Relaxed structures from a DFT study of N on O's site in amorphous In-Ga-Zn oxide (In:Ga:Zn = 1:4:1)

They can include metastable forms and reference structures, such as a clean host or a free molecule. Learned potentials proposed many of the starting structures, and made any amorphous part.

A periodic cell (Ga48In12NO101Zn12, charge +1), relaxed in r2SCAN:
174
Lattice="12.9534 0 0 0 12.9534 0 0 0 12.9534" pbc="T T T"
O 6.864 0.424 0
O 11.622 9.285 0.004
O 3.726 12.119 0.044
O 4.634 5.457 0.073
O 1.712 9.003 0.415
Ga 0.255 10.112 0.413
O 8.822 9.134 0.495
O 9.948 6.531 0.771
O 2.582 3.484 0.998
Ga 2.803 5.402 1.121
O 7.316 6.387 1.306
Zn 10.549 8.336 1.345
Zn 7.334 10.012 1.446
O 1.261 0.226 1.579
In 7.231 1.855 1.642
Zn 5.451 6.733 1.633
Ga 9.673 12.472 1.595
O 5.874 3.416 1.668
O 10.207 3.711 1.703
O 9.211 1.307 1.836
In 12.309 4.662 1.935
In 2.89 11.928 1.917
O 11.372 0.062 2.141
O 12.691 2.636 2.089
O 3.603 6.8 2.081
Zn 2.818 8.608 2.053
O 0.581 10.764 2.158
O 8.266 11.542 2.3
Ga 10.946 1.996 2.437
O 1.274 5.408 2.36
O 3.765 10.219 2.436
In 1.785 2.097 2.478
In 9.185 5.421 2.576
O 3.557 0.784 2.844
O 6.347 8.929 2.757
O 11.236 8.803 3.037
Ga 12.887 12.395 2.993
Zn 6.059 4.421 3.339
O 6.587 0.821 3.379
O 1.542 8.097 3.417
O 11.202 5.545 3.487
O 8.876 7.293 3.515
O 7.939 4.124 3.845
Ga 7.124 7.662 3.831
In 0.083 9.437 3.805
Ga 4.909 1.435 3.861
O 5.843 6.305 3.923
Ga 1.719 6.359 3.863
Zn 4.962 9.888 3.891
Ga 7.669 12.296 3.871
O 0.998 0.551 4.081
O 4.744 3.239 4.169
O 11.198 2.036 4.283
O 1.668 3.171 4.288
Ga 10.026 8.458 4.364
O 12.233 11.357 4.468
O 3.173 5.646 4.818
O 6.557 11.139 4.78
Zn 0.11 2.131 4.912
O 9.146 12.716 4.88
Ga 3.195 3.804 5.001
O 9.208 9.974 4.956
O 4.077 8.491 5.131
Zn 2.568 12.854 5.062
Ga 11.699 5.971 5.181
O 3.6 11.15 5.213
Ga 4.59 6.749 5.273
O 0.593 6.197 5.384
Ga 10.158 1.214 5.504
O 4.37 0.858 5.569
O 7.22 8.138 5.638
Ga 7.981 3.844 5.688
O 11.084 7.667 5.659
O 1.052 9.694 5.731
Ga 2.884 9.609 6.025
Ga 7.522 9.932 6.016
Ga 10.035 11.362 6.011
Ga 0.095 11.262 6.156
O 9.122 2.463 6.31
In 5.226 11.947 6.347
O 11.355 4.803 6.549
O 8.514 5.436 6.452
O 1.397 12.484 6.613
O 10.925 0.032 6.729
O 3.536 3.247 6.713
O 12.82 2.124 6.844
O 6.603 3.142 6.753
O 5.368 6.054 6.846
Ga 5.099 2.077 6.916
O 11.511 10.519 6.898
O 5.919 10.095 7.054
Ga 1.194 6.255 7.151
O 6.378 0.513 7.336
In 7.236 6.845 7.321
O 8.684 10.802 7.251
O 2.874 6.743 7.609
In 11.483 8.623 7.562
Ga 12.381 3.717 7.664
Ga 0.778 0.774 7.789
O 1.114 4.502 7.77
O 2.903 9.553 7.884
In 8.032 1.748 7.966
In 9.913 5.375 8.044
O 0.053 7.311 8.131
Ga 2.466 3.308 8.217
O 4.302 12.1 8.239
Ga 4.272 5.755 8.296
O 10.027 7.497 8.433
Ga 11.051 0.078 8.681
O 4.485 1.769 8.705
O 7.236 8.434 8.735
Ga 6.139 9.907 8.838
O 12.841 12.431 8.766
O 9.209 0.096 8.879
O 1.616 1.884 8.971
O 8.936 3.47 9
Ga 8.595 11.319 9.025
Zn 3.292 8.077 9.111
Ga 3.32 10.865 9.059
Ga 5.62 0.173 9.169
O 3.685 4.291 9.248
O 11.482 4.35 9.162
O 8.088 6.019 9.185
O 11.536 1.745 9.429
O 6.826 11.514 9.516
O 4.715 6.805 9.74
Ga 8.741 7.933 9.738
O 12.375 9.544 9.674
N 7.002 1.541 9.88
Ga 0.129 7.88 9.916
Ga 4.768 2.996 10.011
O 6.599 2.995 9.983
O 4.696 9.735 10.032
Ga 10.404 3.068 10.065
O 9.095 9.852 10.098
Ga 0.009 11.228 10.244
O 2.093 11.499 10.235
Ga 7.906 4.544 10.282
O 1.872 8.061 10.421
O 11.059 11.891 10.442
Zn 0.33 2.066 10.54
O 4.767 12.822 10.85
O 12.327 6.585 10.988
O 1.292 3.722 11.169
O 9.675 4.49 11.32
O 6.529 5.066 11.408
O 9.397 7.338 11.383
Ga 2.981 12.668 11.373
O 9.564 1.754 11.485
Ga 5.312 6.514 11.498
Ga 10.76 0.313 11.649
Ga 7.699 1.433 11.612
Ga 0.495 5.267 11.743
Ga 5.444 9.256 11.745
O 2.002 1.205 11.764
O 4.443 2.93 11.805
O 6.695 7.854 11.762
In 10.084 10.15 11.864
Ga 10.694 6.054 11.991
O 12.148 1.41 12.05
Ga 2.384 7.861 12.148
O 0.29 11.47 12.115
Ga 2.623 2.907 12.217
O 4.2 8.008 12.27
Ga 5.519 12.234 12.46
O 1.911 6.118 12.574
O 7.554 2.962 12.698
Ga 5.814 3.981 12.834
O 12.023 4.921 12.844
O 6.161 10.55 12.79
O 9.869 12.064 12.781
Zn 0.455 0.333 12.879
Zn 9.549 3.319 12.922
Ga 8.199 7.406 12.931

A periodic cell (Ga48In12NO101Zn12, charge +1), relaxed in HSE06:
174
Lattice="12.9534 0 0 0 12.9534 0 0 0 12.9534" pbc="T T T"
O 3.743 12.13 0.028
O 4.644 5.456 0.074
O 1.692 8.992 0.403
Ga 0.243 10.107 0.399
O 8.815 9.135 0.498
O 9.938 6.535 0.778
O 2.576 3.487 0.997
Ga 2.786 5.404 1.13
O 7.313 6.404 1.32
Zn 10.551 8.339 1.349
Zn 7.336 10.022 1.456
O 1.275 0.22 1.574
In 7.223 1.826 1.612
Zn 5.439 6.723 1.618
Ga 9.682 12.488 1.599
O 5.909 3.411 1.659
O 10.204 3.716 1.711
O 9.208 1.318 1.828
In 12.31 4.657 1.946
In 2.93 11.968 1.9
Zn 2.791 8.62 2.048
O 12.69 2.643 2.115
O 3.59 6.806 2.065
O 0.541 10.76 2.135
O 11.369 0.079 2.163
O 8.277 11.559 2.305
O 1.268 5.405 2.372
Ga 10.942 2.005 2.453
In 1.784 2.093 2.472
O 3.721 10.242 2.459
In 9.201 5.428 2.592
O 3.576 0.812 2.812
O 6.355 8.952 2.783
O 11.238 8.79 3.05
Ga 12.895 12.393 2.98
Zn 6.087 4.41 3.343
O 6.588 0.816 3.358
O 1.519 8.091 3.41
O 11.21 5.544 3.489
O 8.874 7.293 3.526
Ga 7.121 7.663 3.832
In 0.083 9.449 3.786
Ga 4.917 1.438 3.854
O 7.958 4.155 3.872
O 5.838 6.309 3.92
Ga 1.714 6.363 3.867
Zn 4.947 9.886 3.892
Ga 7.676 12.302 3.876
O 1.019 0.538 4.068
O 4.754 3.239 4.162
O 11.191 2.03 4.297
O 1.685 3.153 4.278
Ga 10.024 8.458 4.371
O 12.255 11.356 4.455
O 3.171 5.645 4.815
O 6.57 11.154 4.795
Zn 0.117 2.114 4.902
O 9.145 12.714 4.895
Ga 3.204 3.802 4.986
O 9.214 9.974 4.967
O 4.069 8.485 5.136
Zn 2.573 12.848 5.093
Ga 11.698 5.977 5.182
O 3.614 11.151 5.239
Ga 4.59 6.747 5.269
O 0.591 6.199 5.388
Ga 10.157 1.207 5.518
O 4.388 0.851 5.556
O 7.23 8.136 5.642
Ga 7.988 3.845 5.706
O 11.07 7.66 5.667
O 1.067 9.702 5.71
Ga 2.889 9.61 6.032
Ga 7.529 9.931 6.015
Ga 10.03 11.358 6.029
Ga 0.098 11.252 6.141
O 9.114 2.45 6.32
In 5.241 11.943 6.353
O 11.345 4.815 6.546
O 8.503 5.432 6.485
O 1.371 12.491 6.617
O 10.919 0.023 6.741
O 6.6 3.13 6.744
O 3.527 3.226 6.693
O 12.81 2.127 6.839
Ga 5.098 2.07 6.911
O 5.364 6.077 6.855
O 11.52 10.502 6.879
O 5.937 10.098 7.058
Ga 1.185 6.253 7.154
O 6.381 0.513 7.336
In 7.234 6.852 7.325
O 8.695 10.784 7.264
Ga 12.37 3.722 7.647
O 2.862 6.733 7.618
In 11.484 8.618 7.556
Ga 0.757 0.779 7.792
O 1.103 4.499 7.76
O 2.916 9.554 7.888
In 8.025 1.747 7.969
In 9.913 5.387 8.049
O 0.05 7.316 8.13
Ga 2.459 3.309 8.193
O 4.323 12.089 8.239
Ga 4.268 5.762 8.299
O 10.044 7.5 8.447
Ga 11.043 0.086 8.694
O 4.487 1.763 8.696
O 7.243 8.428 8.743
Ga 6.152 9.906 8.837
O 12.834 12.444 8.781
O 9.202 0.095 8.873
O 1.608 1.894 8.955
O 8.922 3.468 9.011
Ga 8.601 11.316 9.032
O 11.461 4.343 9.138
Zn 3.268 8.069 9.115
Ga 3.337 10.863 9.061
Ga 5.631 0.175 9.161
O 3.689 4.279 9.216
O 8.099 6.022 9.185
O 11.528 1.749 9.44
O 6.836 11.51 9.513
Ga 8.753 7.933 9.742
O 12.386 9.541 9.661
O 4.699 6.795 9.751
N 6.994 1.566 9.873
Ga 0.116 7.873 9.916
Ga 4.761 2.992 9.998
O 6.588 2.987 9.973
O 4.712 9.736 10.031
Ga 10.393 3.071 10.06
O 9.098 9.854 10.117
Ga 12.949 11.224 10.235
O 2.114 11.507 10.229
Ga 7.905 4.549 10.278
O 1.855 8.042 10.427
O 11.049 11.897 10.438
Zn 0.332 2.069 10.542
O 4.782 12.829 10.842
O 12.318 6.575 10.988
O 1.28 3.727 11.187
O 9.682 4.484 11.324
O 6.533 5.061 11.406
O 9.381 7.325 11.391
Ga 2.999 12.676 11.356
O 9.569 1.746 11.484
Ga 5.314 6.508 11.5
Ga 10.768 0.313 11.648
Ga 7.709 1.433 11.592
Ga 5.441 9.247 11.743
O 2.021 1.207 11.76
O 4.433 2.949 11.79
Ga 0.488 5.272 11.758
O 6.683 7.847 11.779
In 10.056 10.157 11.888
Ga 10.685 6.053 12.002
O 12.163 1.39 12.05
Ga 2.381 7.854 12.148
O 0.293 11.454 12.095
Ga 2.62 2.915 12.217
O 4.192 8.008 12.261
Ga 5.532 12.226 12.438
O 1.907 6.115 12.58
O 7.551 2.949 12.684
Ga 5.815 3.977 12.827
O 6.15 10.544 12.786
O 9.891 12.066 12.792
Zn 0.483 0.311 12.859
O 6.877 0.414 12.926
Zn 9.535 3.317 12.929
O 12.026 4.949 12.87
Ga 8.194 7.406 12.941
O 11.604 9.294 12.949

A periodic cell (Ga48In12NO101Zn12, net moment 1 μB), relaxed in r2SCAN:
174
Lattice="12.9534 0 0 0 12.9534 0 0 0 12.9534" pbc="T T T"
O 6.812 0.44 0.039
O 12.192 5.201 0.034
O 3.708 12.041 0.009
O 4.71 5.446 0.134
O 1.743 9.008 0.36
Ga 0.272 10.096 0.371
O 8.832 9.102 0.525
O 9.925 6.512 0.751
O 2.642 3.464 0.902
Ga 2.877 5.377 1.095
Zn 10.584 8.283 1.343
O 7.345 6.398 1.368
O 1.29 0.242 1.548
Zn 7.356 9.993 1.474
Ga 9.689 12.458 1.65
In 7.233 1.84 1.69
O 5.842 3.379 1.725
O 10.266 3.695 1.716
Zn 5.478 6.739 1.693
O 9.207 1.28 1.919
In 2.913 11.935 1.904
In 12.396 4.641 1.977
Zn 2.845 8.623 1.994
O 11.394 0.076 2.149
O 3.613 6.801 2.109
O 0.613 10.765 2.106
O 12.732 2.617 2.172
In 1.863 2.12 2.424
O 1.39 5.341 2.371
O 3.781 10.225 2.449
O 8.285 11.517 2.358
Ga 10.948 1.996 2.461
In 9.223 5.419 2.564
O 3.612 0.797 2.787
O 6.364 8.908 2.786
Ga 12.936 12.407 2.94
O 11.216 8.879 3.013
O 1.531 8.101 3.329
O 6.589 0.8 3.421
Zn 6.073 4.397 3.376
O 11.273 5.641 3.415
O 8.924 7.286 3.556
O 7.985 4.102 3.831
Ga 1.855 6.389 3.802
Ga 7.161 7.631 3.844
In 0.096 9.444 3.762
Ga 4.914 1.429 3.88
Zn 4.962 9.842 3.905
Ga 7.673 12.291 3.914
O 5.872 6.288 3.953
O 1.053 0.525 4.056
O 4.744 3.223 4.218
O 11.177 2.026 4.31
O 1.708 3.128 4.281
Ga 10.044 8.506 4.369
O 12.284 11.365 4.408
Zn 0.125 2.108 4.839
O 3.237 5.631 4.802
O 6.553 11.126 4.813
Ga 3.193 3.804 5.037
O 9.212 9.999 5.003
O 9.119 12.756 4.952
Ga 11.839 6.067 5.081
O 4.051 8.447 5.124
Zn 2.563 12.832 5.095
O 3.574 11.112 5.237
O 0.717 6.234 5.349
Ga 4.626 6.721 5.341
O 4.351 0.815 5.578
Ga 10.162 1.25 5.583
O 11.184 7.733 5.614
O 7.251 8.135 5.646
Ga 8.021 3.808 5.67
O 1.033 9.666 5.733
Ga 2.869 9.562 6.034
Ga 7.525 9.924 6.047
Ga 0.101 11.271 6.094
Ga 9.989 11.396 6.088
O 11.382 4.874 6.377
O 8.463 5.42 6.443
In 5.2 11.892 6.369
O 9.206 2.534 6.455
O 6.625 2.896 6.517
O 1.364 12.482 6.629
O 10.846 0.048 6.825
O 12.707 2.071 6.769
O 3.503 3.285 6.768
Ga 5.014 2.072 6.907
O 5.38 6.063 6.886
O 11.525 10.57 6.859
Ga 1.282 6.157 7.144
O 5.915 10.038 7.071
In 7.204 6.857 7.334
O 8.656 10.819 7.307
O 6.374 0.402 7.412
Ga 12.265 3.689 7.52
In 11.669 8.683 7.513
O 1.003 4.417 7.727
O 2.972 6.449 7.697
Ga 0.681 0.771 7.772
In 10.011 5.62 7.844
O 2.917 9.405 7.884
In 7.909 1.726 7.96
O 0.156 7.292 8.085
Ga 2.392 3.29 8.3
O 4.257 11.964 8.257
O 10.116 7.661 8.36
Ga 4.471 5.43 8.467
O 4.412 1.686 8.641
Ga 10.96 0.132 8.768
O 7.264 8.414 8.773
O 12.762 12.475 8.806
O 9.086 0.163 8.946
O 5.951 4.247 8.916
O 11.196 4.293 8.902
Ga 6.133 9.856 8.858
O 1.482 1.861 8.971
Zn 3.33 7.851 9.035
O 8.284 6.08 9.117
Ga 3.3 10.702 9.096
Ga 8.553 11.347 9.083
Ga 5.551 0.078 9.153
O 8.537 3.221 9.345
O 11.418 1.799 9.499
O 3.473 4.146 9.463
O 12.444 9.533 9.598
O 6.784 11.455 9.561
Ga 8.838 7.974 9.719
O 4.736 6.714 9.817
Ga 5.004 2.939 9.895
Ga 7.462 4.651 9.89
Ga 0.208 7.863 9.875
N 6.586 1.627 10.091
Ga 10.255 3.13 10.074
O 4.709 9.669 10.065
O 9.091 9.875 10.132
Ga 12.932 11.234 10.221
O 2.08 11.451 10.217
O 1.941 8.101 10.389
O 10.986 11.901 10.443
Zn 0.24 2.076 10.557
O 12.401 6.52 10.875
O 4.769 12.786 10.858
O 1.222 3.682 11.225
Ga 2.972 12.636 11.338
O 10.023 4.417 11.418
O 9.493 7.373 11.372
O 6.651 5.051 11.484
Ga 5.357 6.471 11.55
Ga 7.601 1.508 11.639
O 9.458 1.67 11.56
Ga 10.698 0.295 11.701
O 2.043 1.197 11.736
O 4.563 2.95 11.741
Ga 0.58 5.297 11.764
O 6.743 7.819 11.784
Ga 5.497 9.227 11.765
In 10.056 10.104 11.919
Ga 10.78 6.051 11.982
O 12.109 1.374 12.082
Ga 2.721 2.92 12.083
Ga 2.463 7.874 12.107
O 0.257 11.466 12.085
O 4.264 8.002 12.351
O 2.044 6.118 12.522
Ga 5.516 12.213 12.478
Zn 0.49 0.337 12.838
O 7.576 2.981 12.812
O 6.196 10.539 12.807
Zn 9.566 3.313 12.926
Ga 5.846 3.943 12.872
Ga 8.24 7.359 12.932
O 11.651 9.232 12.937
O 9.9 12 12.853

A periodic cell (Ga48In12NO101Zn12, net moment 1 μB), relaxed in HSE06:
174
Lattice="12.9534 0 0 0 12.9534 0 0 0 12.9534" pbc="T T T"
O 6.818 0.436 0.023
O 12.192 5.215 0.05
O 3.725 12.06 0.003
O 4.712 5.443 0.133
O 1.724 8.997 0.349
Ga 0.261 10.092 0.356
O 8.826 9.101 0.526
O 9.922 6.514 0.76
O 2.638 3.464 0.909
Ga 2.865 5.38 1.099
Zn 10.584 8.289 1.349
O 7.345 6.412 1.378
O 1.301 0.238 1.545
Zn 7.359 10.005 1.48
Ga 9.696 12.475 1.647
In 7.226 1.819 1.667
O 5.867 3.375 1.717
O 10.264 3.701 1.726
Zn 5.47 6.731 1.679
O 9.204 1.292 1.909
In 2.945 11.97 1.891
In 12.396 4.643 1.981
Zn 2.821 8.63 1.989
O 3.605 6.806 2.092
O 0.577 10.765 2.083
O 11.391 0.092 2.165
O 12.731 2.628 2.188
In 1.858 2.118 2.421
O 1.384 5.341 2.377
O 8.297 11.533 2.359
Ga 10.946 2.006 2.473
O 3.737 10.245 2.469
In 9.239 5.426 2.579
O 3.622 0.815 2.778
O 6.373 8.932 2.809
Ga 12.94 12.407 2.929
O 11.229 8.844 3.034
O 1.516 8.094 3.327
O 6.591 0.798 3.404
Zn 6.096 4.391 3.377
O 11.28 5.632 3.422
O 8.92 7.286 3.563
In 0.104 9.456 3.739
Ga 1.843 6.389 3.806
Ga 7.158 7.636 3.847
Ga 4.923 1.433 3.876
O 8 4.131 3.853
Zn 4.948 9.845 3.902
Ga 7.683 12.299 3.917
O 1.067 0.513 4.047
O 5.869 6.295 3.951
O 4.756 3.224 4.216
O 11.176 2.021 4.318
O 1.726 3.112 4.272
Ga 10.045 8.499 4.38
O 12.302 11.36 4.395
Zn 0.133 2.093 4.834
O 3.232 5.632 4.798
O 6.572 11.143 4.827
Ga 3.202 3.804 5.023
O 9.223 9.998 5.009
O 9.126 12.751 4.96
Ga 11.833 6.07 5.087
O 4.052 8.448 5.13
Zn 2.573 12.833 5.115
Ga 4.623 6.721 5.335
O 3.596 11.119 5.259
O 0.709 6.234 5.353
O 4.374 0.815 5.572
Ga 10.167 1.241 5.587
O 11.157 7.716 5.638
Ga 8.027 3.81 5.682
O 7.268 8.136 5.651
O 1.058 9.679 5.704
Ga 2.882 9.569 6.04
Ga 7.538 9.927 6.045
Ga 0.112 11.26 6.077
Ga 9.996 11.391 6.097
O 9.197 2.518 6.449
O 11.371 4.882 6.379
In 5.221 11.895 6.375
O 6.628 2.897 6.525
O 8.453 5.417 6.468
O 1.345 12.491 6.624
O 10.846 0.04 6.832
O 12.701 2.076 6.767
O 3.492 3.271 6.752
O 11.54 10.552 6.838
Ga 5.015 2.077 6.904
O 5.371 6.094 6.896
Ga 1.268 6.157 7.148
O 5.939 10.048 7.074
In 7.2 6.863 7.334
O 8.677 10.802 7.317
O 6.386 0.407 7.416
Ga 12.251 3.692 7.51
In 11.653 8.681 7.521
O 0.986 4.419 7.723
O 2.956 6.439 7.7
Ga 0.667 0.773 7.771
In 10.006 5.629 7.844
O 2.933 9.411 7.886
In 7.914 1.724 7.954
O 0.149 7.302 8.083
Ga 2.381 3.295 8.279
O 4.278 11.958 8.253
O 10.127 7.651 8.386
Ga 4.463 5.438 8.472
O 4.42 1.686 8.631
Ga 10.957 0.141 8.774
O 7.272 8.408 8.777
O 12.759 12.484 8.815
O 9.084 0.162 8.933
O 5.935 4.249 8.915
O 11.167 4.283 8.882
Ga 6.15 9.858 8.857
O 1.474 1.869 8.955
Zn 3.305 7.843 9.033
Ga 5.559 0.08 9.146
O 8.277 6.075 9.11
Ga 3.321 10.704 9.098
Ga 8.565 11.343 9.087
O 8.517 3.205 9.358
O 3.465 4.139 9.441
O 11.41 1.805 9.506
O 12.447 9.53 9.592
O 6.8 11.454 9.556
Ga 8.839 7.967 9.728
O 4.717 6.71 9.825
Ga 4.988 2.941 9.887
Ga 7.448 4.648 9.876
Ga 0.195 7.856 9.877
N 6.569 1.627 10.106
Ga 10.242 3.133 10.07
O 4.729 9.674 10.063
O 9.096 9.873 10.149
Ga 12.921 11.23 10.211
O 2.1 11.453 10.212
O 1.925 8.084 10.393
O 10.976 11.909 10.432
Zn 0.242 2.082 10.556
O 4.779 12.778 10.847
O 12.396 6.516 10.884
O 1.218 3.685 11.242
Ga 2.988 12.639 11.326
O 10.048 4.402 11.428
O 9.472 7.348 11.38
O 6.639 5.04 11.473
Ga 5.354 6.464 11.548
Ga 7.611 1.512 11.634
O 9.459 1.66 11.561
Ga 10.704 0.295 11.694
O 2.059 1.194 11.733
O 4.55 2.963 11.732
Ga 0.572 5.297 11.775
O 6.731 7.81 11.799
Ga 5.494 9.218 11.762
In 10.032 10.111 11.939
Ga 10.773 6.044 11.993
O 12.123 1.354 12.076
Ga 2.716 2.92 12.091
Ga 2.457 7.866 12.106
O 0.259 11.452 12.064
O 4.255 8.002 12.34
O 2.038 6.114 12.527
Ga 5.527 12.208 12.46
Zn 0.512 0.318 12.822
O 7.574 2.974 12.806
O 6.185 10.533 12.803
Zn 9.561 3.308 12.933
Ga 5.842 3.938 12.865
Ga 8.237 7.357 12.941
O 11.63 9.246 12.934
O 9.919 12.003 12.858

A periodic cell (Ga48In12NO101Zn12, charge -1), relaxed in r2SCAN:
174
Lattice="12.9534 0 0 0 12.9534 0 0 0 12.9534" pbc="T T T"
O 3.661 12.032 0.039
O 12.213 5.226 0.068
O 4.71 5.434 0.122
O 1.746 9.005 0.373
Ga 0.286 10.111 0.384
O 8.836 9.128 0.509
O 9.934 6.53 0.776
O 2.647 3.457 0.899
Ga 2.877 5.368 1.101
Zn 10.576 8.315 1.336
O 7.347 6.43 1.365
Zn 7.346 10.003 1.456
O 1.252 0.245 1.567
In 7.195 1.774 1.6
Ga 9.678 12.468 1.634
O 5.898 3.39 1.706
O 10.251 3.699 1.71
Zn 5.477 6.723 1.678
O 9.193 1.295 1.868
In 2.875 11.926 1.929
In 12.389 4.641 2.002
Zn 2.841 8.607 2.015
O 3.618 6.797 2.094
O 0.614 10.766 2.131
O 11.371 0.076 2.176
O 12.711 2.614 2.188
O 8.266 11.536 2.336
In 1.849 2.123 2.426
O 1.393 5.324 2.386
Ga 10.921 2.003 2.474
O 3.755 10.219 2.473
In 9.231 5.416 2.583
O 3.598 0.805 2.746
O 6.368 8.929 2.786
O 11.218 8.876 3.013
Ga 12.915 12.407 2.966
O 1.51 8.076 3.332
O 6.57 0.794 3.377
Zn 6.102 4.382 3.382
O 11.268 5.599 3.471
O 8.922 7.284 3.555
Ga 4.897 1.432 3.847
Ga 1.824 6.37 3.832
Ga 7.155 7.633 3.825
In 0.092 9.434 3.783
O 8.001 4.136 3.871
O 5.868 6.288 3.941
Zn 4.963 9.851 3.911
Ga 7.662 12.299 3.903
O 1.038 0.523 4.076
O 4.712 3.23 4.14
O 11.144 2.03 4.326
O 1.691 3.126 4.283
Ga 10.048 8.494 4.369
O 12.27 11.354 4.43
O 3.233 5.636 4.805
O 6.546 11.132 4.8
Zn 0.101 2.109 4.852
O 9.119 12.746 4.927
Ga 3.191 3.803 5.021
O 9.211 9.991 4.983
Ga 11.816 6.029 5.149
O 4.048 8.446 5.121
Zn 2.551 12.831 5.112
O 3.574 11.116 5.243
Ga 4.631 6.72 5.346
O 0.705 6.203 5.379
O 4.326 0.821 5.534
Ga 10.127 1.246 5.605
O 11.2 7.731 5.606
O 7.251 8.136 5.628
Ga 8.026 3.809 5.709
O 1.041 9.666 5.734
Ga 2.878 9.565 6.043
Ga 7.513 9.926 6.03
Ga 0.087 11.254 6.123
Ga 9.995 11.38 6.066
In 5.198 11.913 6.372
O 9.161 2.496 6.496
O 6.594 2.954 6.512
O 11.386 4.853 6.467
O 8.503 5.411 6.495
O 1.357 12.468 6.64
O 3.546 3.292 6.73
O 10.867 0.02 6.795
O 12.704 2.069 6.783
Ga 5.036 2.043 6.89
O 5.406 6.077 6.885
O 11.512 10.525 6.867
O 5.894 10.042 7.045
Ga 1.324 6.131 7.167
In 7.236 6.868 7.327
O 8.644 10.823 7.277
O 6.316 0.457 7.37
In 11.658 8.632 7.526
Ga 12.357 3.698 7.573
O 1.113 4.375 7.708
O 3.012 6.48 7.69
Ga 0.671 0.763 7.777
O 2.919 9.425 7.89
In 9.978 5.475 7.992
In 7.85 1.809 8.1
O 0.197 7.284 8.095
Ga 2.512 3.2 8.307
O 4.258 11.993 8.256
O 10.154 7.578 8.401
Ga 4.496 5.436 8.474
O 4.305 1.742 8.609
Ga 10.96 0.113 8.745
O 7.303 8.466 8.725
Ga 6.126 9.866 8.833
O 12.749 12.443 8.784
O 9.109 0.133 8.934
O 5.985 4.275 8.93
O 1.466 1.853 8.978
O 11.385 4.312 9.022
Zn 3.349 7.871 9.043
Ga 3.31 10.732 9.095
Ga 8.54 11.338 9.058
Ga 5.543 0.124 9.195
O 8.74 3.485 9.186
O 8.241 6.153 9.157
O 11.427 1.766 9.506
O 3.508 4.157 9.474
O 6.778 11.454 9.539
O 12.439 9.519 9.622
Ga 8.851 7.979 9.717
O 4.755 6.728 9.82
N 6.617 1.619 9.921
Ga 5.073 2.904 9.874
Ga 7.488 4.673 9.907
Ga 0.222 7.856 9.884
O 4.706 9.652 10.044
Ga 10.323 3.144 10.106
O 9.109 9.879 10.115
Ga 12.939 11.224 10.227
O 2.04 11.425 10.202
O 1.955 8.096 10.4
O 11.017 11.884 10.474
Zn 0.246 2.084 10.565
O 4.668 12.655 10.832
O 12.414 6.536 10.91
O 1.229 3.682 11.242
O 9.506 7.377 11.386
Ga 2.898 12.594 11.369
Ga 7.538 1.495 11.502
O 9.426 1.689 11.481
O 10.054 4.415 11.467
O 6.681 5.066 11.506
Ga 5.37 6.47 11.547
Ga 10.673 0.325 11.666
O 2.019 1.195 11.748
O 4.58 2.928 11.729
Ga 5.499 9.223 11.742
Ga 0.585 5.295 11.777
O 6.755 7.829 11.767
In 10.081 10.14 11.894
Ga 10.791 6.057 12.016
O 12.075 1.406 12.095
Ga 2.74 2.911 12.073
Ga 2.471 7.872 12.12
O 0.297 11.484 12.102
O 4.275 7.999 12.353
Ga 5.459 12.193 12.449
O 2.05 6.118 12.534
O 7.545 2.934 12.735
O 6.164 10.533 12.806
O 9.887 12.031 12.836
Zn 0.444 0.365 12.862
O 6.774 0.424 12.902
Zn 9.516 3.28 12.928
Ga 5.849 3.933 12.851
Ga 8.248 7.377 12.926
O 11.655 9.27 12.947
